Relaxed point defects in Cs2In2Sb3 (P21/c)

Each is one defect in a periodic cell, named by the atoms that it adds and removes. Nearby atoms may have rearranged, and its site needn't be the most stable one. Unless it was free, the lattice is the bulk crystal's, which may come from another functional.

One interstitial Cl atom (ClCs32In32Sb48, atomic moments summing to 0.4 μB), relaxed in r2SCAN+rVV10:
113
Lattice="0 -15.1823 0 -15.9114 0 0.0306 0.2093 0 -18.0056" pbc="T T T"
Cs -9.955 -7.46 -17.818
Cs -13.321 -11.249 -17.52
Cs -13.314 -3.68 -17.55
Sb -5.134 -10.982 -16.128
Cs -14.885 -7.269 -16.12
Sb -5.113 -3.405 -16.146
Cs -8.964 -11.244 -16.023
Cs -8.972 -3.579 -16.04
Sb -2.606 -7.093 -15.86
Sb -2.672 -14.68 -15.8
Cs -15.006 -14.72 -15.736
Sb -0.267 -11.083 -14.883
Sb -0.229 -3.493 -14.91
Sb -7.43 -14.935 -14.826
In -2.79 -9.709 -14.809
Sb -11.838 -8.914 -14.77
Sb -7.38 -7.324 -14.804
In -2.772 -2.138 -14.808
Sb -11.688 -13.666 -14.694
In -5.001 -13.42 -14.675
Sb -11.718 -6.046 -14.703
In -4.935 -5.83 -14.687
Sb -11.817 -1.351 -14.726
In -6.336 -9.799 -13.81
In -6.318 -2.207 -13.834
In -1.362 -5.791 -13.607
In -1.45 -13.368 -13.53
In -14.269 -9.601 -13.236
In -14.251 -2.023 -13.214
In -9.307 -13.633 -13.087
In -9.3 -6.024 -13.117
Sb -3.939 -9.771 -12.192
In -10.695 -9.666 -12.23
Sb -3.931 -2.22 -12.201
In -10.678 -2.044 -12.192
In -12.844 -13.562 -12.079
Sb -3.892 -12.629 -12.117
Sb -8.233 -11.143 -12.129
In -12.841 -5.947 -12.074
Sb -3.816 -5.083 -12.136
Sb -8.22 -3.545 -12.149
Sb -15.401 -14.881 -11.884
Sb -15.39 -7.283 -11.923
Sb -13.006 -10.947 -11.025
Sb -12.991 -3.347 -10.988
Cs -6.675 -14.986 -10.889
Cs -6.66 -7.366 -10.879
Sb -10.477 -7.232 -10.799
Sb -10.485 -14.788 -10.745
Cs -0.792 -10.992 -10.719
Cs -0.799 -3.371 -10.744
Cs -2.37 -14.879 -9.398
Cs -2.328 -7.317 -9.348
Cs -5.658 -11.233 -9.061
Cs -5.635 -3.627 -9.081
Cs -9.996 -4.043 -8.884
Cs -10.048 -11.523 -8.842
Cs -13.386 -7.947 -8.669
Cs -13.357 -0.291 -8.578
Cs -14.889 -4.43 -7.391
Cs -14.918 -11.718 -7.183
Sb -5.231 -0.363 -7.173
Sb -5.181 -7.997 -7.127
Cs -8.951 -7.82 -7.085
Cs -9.07 -0.244 -7.042
Sb -2.688 -11.853 -6.912
Sb -2.677 -4.263 -6.931
Sb -0.366 -0.279 -6.149
Sb -0.311 -7.861 -6.023
Sb -11.872 -2.72 -5.955
In -2.872 -1.637 -5.921
Sb -7.439 -11.641 -5.771
Sb -11.852 -9.94 -5.81
In -2.826 -9.246 -5.834
Sb -11.765 -5.582 -5.761
Sb -7.449 -4.042 -5.8
In -4.988 -13.143 -5.681
Sb -11.771 -12.849 -5.736
In -4.992 -5.547 -5.713
In -6.359 -9.167 -4.791
In -6.316 -1.571 -4.827
In -1.42 -13.178 -4.694
In -1.427 -5.557 -4.688
In -14.431 -1.964 -4.682
In -14.314 -9.269 -4.33
In -9.383 -12.947 -4.114
In -9.368 -5.411 -4.14
In -10.52 -1.931 -3.519
In -10.728 -9.267 -3.245
Sb -3.94 -9.152 -3.199
Sb -3.848 -6.276 -3.159
Sb -3.884 -1.58 -3.243
Sb -12.783 -0.266 -3.171
Sb -8.251 -0.257 -3.18
Sb -3.808 -13.902 -3.146
In -12.94 -12.657 -3.144
Sb -8.257 -7.83 -3.099
In -12.924 -5.471 -3.143
Sb -15.545 -11.559 -3.004
Sb -15.438 -4.073 -3.033
Sb -13.076 -8.067 -2.019
Cs -6.694 -11.618 -1.881
Cs -6.722 -4 -1.907
Cs -0.564 -0.336 -1.905
Sb -10.555 -11.711 -1.782
Sb -10.602 -4.181 -1.829
Cs -0.812 -7.895 -1.746
Cs -2.389 -11.69 -0.271
Cs -2.351 -3.991 -0.323
Cl -13.67 -0.5 -0.233
Cs -5.696 -7.72 -0.078
Cs -5.711 -0.165 -0.094
Cs -10.416 -15.153 -0.001
